Relaxed crystal structures

HfVN2 (P63/mmc), relaxed in r2SCAN:
{"group": "P6_3/mmc", "cell": {"a": 3.111, "c": 10.229}, "sites": [["Hf", "2a", 0, 0, 0], ["V", "2d", "1/3", "2/3", 0.75], ["N", "4f", "1/3", "2/3", 0.1212]]}
